Relaxed structures: Ca2Co4B4ON

In Ca2Co4B4ON, every Co atom was replaced by Fe, Ni or Zn. Each began in the structure of Ca2Co4B4ON, and the atoms and the lattice relaxed within its symmetry.

Ca2Co4B4ON (Cmmm), relaxed in BEEF-vdW (VASP):
{"group": "Cmmm", "cell": {"a": 4.95, "b": 10.333, "c": 4.948}, "sites": [["B", "4i", 0, 0.3489, 0], ["B", "4j", 0, 0.1395, 0.5], ["Ca", "2a", 0, 0, 0], ["Ca", "2c", 0, 0.5, 0.5], ["Co", "8m", 0.25, 0.25, 0.2525], ["N", "2d", 0, 0, 0.5], ["O", "2b", 0, 0.5, 0]]}

Ca2Fe4B4ON (Cmmm), spin-polarized, relaxed in PBEsol (our DFT code):
{"group": "Cmmm", "cell": {"a": 4.813, "b": 10.728, "c": 4.81}, "sites": [["B", "4i", 0, 0.3576, 0], ["B", "4j", 0, 0.1331, 0.5], ["Ca", "2a", 0, 0, 0], ["Ca", "2c", 0, 0.5, 0.5], ["Fe", "8m", 0.25, 0.25, 0.2532], ["N", "2d", 0, 0, 0.5], ["O", "2b", 0, 0.5, 0]]}

Ca2Fe4B4ON (Cmmm), spin-polarized, relaxed in BEEF-vdW (VASP):
{"group": "Cmmm", "cell": {"a": 4.893, "b": 10.834, "c": 4.894}, "sites": [["B", "4i", 0, 0.3572, 0], ["B", "4j", 0, 0.1316, 0.5], ["Ca", "2a", 0, 0, 0], ["Ca", "2c", 0, 0.5, 0.5], ["Fe", "8m", 0.25, 0.25, 0.2537], ["N", "2d", 0, 0, 0.5], ["O", "2b", 0, 0.5, 0]]}

Ca2Fe4B4ON (Cmmm), spin-polarized, relaxed in HSE06 (our DFT code) (doubtful):
{"group": "Cmmm", "cell": {"a": 4.931, "b": 11.101, "c": 4.922}, "sites": [["B", "4i", 0, 0.3679, 0], ["B", "4j", 0, 0.1248, 0.5], ["Ca", "2a", 0, 0, 0], ["Ca", "2c", 0, 0.5, 0.5], ["Fe", "8m", 0.25, 0.25, 0.2461], ["N", "2d", 0, 0, 0.5], ["O", "2b", 0, 0.5, 0]]}

Ca2Ni4B4ON (Cmmm), relaxed in PBEsol (our DFT code):
{"group": "Cmmm", "cell": {"a": 4.885, "b": 10.361, "c": 4.882}, "sites": [["B", "4i", 0, 0.3558, 0], ["B", "4j", 0, 0.137, 0.5], ["Ca", "2a", 0, 0, 0], ["Ca", "2c", 0, 0.5, 0.5], ["N", "2d", 0, 0, 0.5], ["Ni", "8m", 0.25, 0.25, 0.2496], ["O", "2b", 0, 0.5, 0]]}

Ca2Ni4B4ON (Cmmm), relaxed in BEEF-vdW (VASP):
{"group": "Cmmm", "cell": {"a": 4.978, "b": 10.465, "c": 4.976}, "sites": [["B", "4i", 0, 0.3558, 0], ["B", "4j", 0, 0.1355, 0.5], ["Ca", "2a", 0, 0, 0], ["Ca", "2c", 0, 0.5, 0.5], ["N", "2d", 0, 0, 0.5], ["Ni", "8m", 0.25, 0.25, 0.2499], ["O", "2b", 0, 0.5, 0]]}

Ca2Ni4B4ON (Cmmm), relaxed in HSE06 (our DFT code):
{"group": "Cmmm", "cell": {"a": 4.915, "b": 10.337, "c": 4.916}, "sites": [["B", "4i", 0, 0.3562, 0], ["B", "4j", 0, 0.1362, 0.5], ["Ca", "2a", 0, 0, 0], ["Ca", "2c", 0, 0.5, 0.5], ["N", "2d", 0, 0, 0.5], ["Ni", "8m", 0.25, 0.25, 0.2492], ["O", "2b", 0, 0.5, 0]]}

Ca2Zn4B4ON (Cmmm), relaxed in PBEsol (our DFT code):
{"group": "Cmmm", "cell": {"a": 5.126, "b": 10.876, "c": 5.137}, "sites": [["B", "4i", 0, 0.3657, 0], ["B", "4j", 0, 0.1287, 0.5], ["Ca", "2a", 0, 0, 0], ["Ca", "2c", 0, 0.5, 0.5], ["N", "2d", 0, 0, 0.5], ["O", "2b", 0, 0.5, 0], ["Zn", "8m", 0.25, 0.25, 0.2497]]}

Ca2Zn4B4ON (Cmmm), relaxed in BEEF-vdW (VASP):
{"group": "Cmmm", "cell": {"a": 5.251, "b": 11.01, "c": 5.262}, "sites": [["B", "4i", 0, 0.3662, 0], ["B", "4j", 0, 0.1272, 0.5], ["Ca", "2a", 0, 0, 0], ["Ca", "2c", 0, 0.5, 0.5], ["N", "2d", 0, 0, 0.5], ["O", "2b", 0, 0.5, 0], ["Zn", "8m", 0.25, 0.25, 0.2495]]}

Ca2Zn4B4ON (Cmmm), relaxed in HSE06 (our DFT code):
{"group": "Cmmm", "cell": {"a": 5.201, "b": 10.974, "c": 5.213}, "sites": [["B", "4i", 0, 0.3675, 0], ["B", "4j", 0, 0.1265, 0.5], ["Ca", "2a", 0, 0, 0], ["Ca", "2c", 0, 0.5, 0.5], ["N", "2d", 0, 0, 0.5], ["O", "2b", 0, 0.5, 0], ["Zn", "8m", 0.25, 0.25, 0.2488]]}

Ca2Zn4B4ON (Cmmm), held on the lattice of Ca2Co4B4ON, relaxed in r2SCAN (our DFT code):
{"group": "Cmmm", "cell": {"a": 4.879, "b": 10.319, "c": 4.878}, "sites": [["B", "4i", 0, 0.3637, 0], ["B", "4j", 0, 0.1319, 0.5], ["Ca", "2a", 0, 0, 0], ["Ca", "2c", 0, 0.5, 0.5], ["N", "2d", 0, 0, 0.5], ["O", "2b", 0, 0.5, 0], ["Zn", "8m", 0.25, 0.25, 0.2501]]}

Ca2Zn4B4ON (Cmmm), held on the lattice of Ca2Co4B4ON, relaxed in PBEsol (our DFT code):
{"group": "Cmmm", "cell": {"a": 4.862, "b": 10.26, "c": 4.861}, "sites": [["B", "4i", 0, 0.3636, 0], ["B", "4j", 0, 0.1327, 0.5], ["Ca", "2a", 0, 0, 0], ["Ca", "2c", 0, 0.5, 0.5], ["N", "2d", 0, 0, 0.5], ["O", "2b", 0, 0.5, 0], ["Zn", "8m", 0.25, 0.25, 0.25]]}

Ca2Zn4B4ON (Cmmm), held on the lattice of Ca2Co4B4ON, relaxed in BEEF-vdW (VASP):
{"group": "Cmmm", "cell": {"a": 4.95, "b": 10.333, "c": 4.948}, "sites": [["B", "4i", 0, 0.3638, 0], ["B", "4j", 0, 0.1318, 0.5], ["Ca", "2a", 0, 0, 0], ["Ca", "2c", 0, 0.5, 0.5], ["N", "2d", 0, 0, 0.5], ["O", "2b", 0, 0.5, 0], ["Zn", "8m", 0.25, 0.25, 0.2502]]}

Ca2Zn4B4ON (Cmmm), held on the lattice of Ca2Co4B4ON, relaxed in HSE06 (our DFT code):
{"group": "Cmmm", "cell": {"a": 4.903, "b": 10.099, "c": 4.905}, "sites": [["B", "4i", 0, 0.3635, 0], ["B", "4j", 0, 0.1328, 0.5], ["Ca", "2a", 0, 0, 0], ["Ca", "2c", 0, 0.5, 0.5], ["N", "2d", 0, 0, 0.5], ["O", "2b", 0, 0.5, 0], ["Zn", "8m", 0.25, 0.25, 0.2498]]}
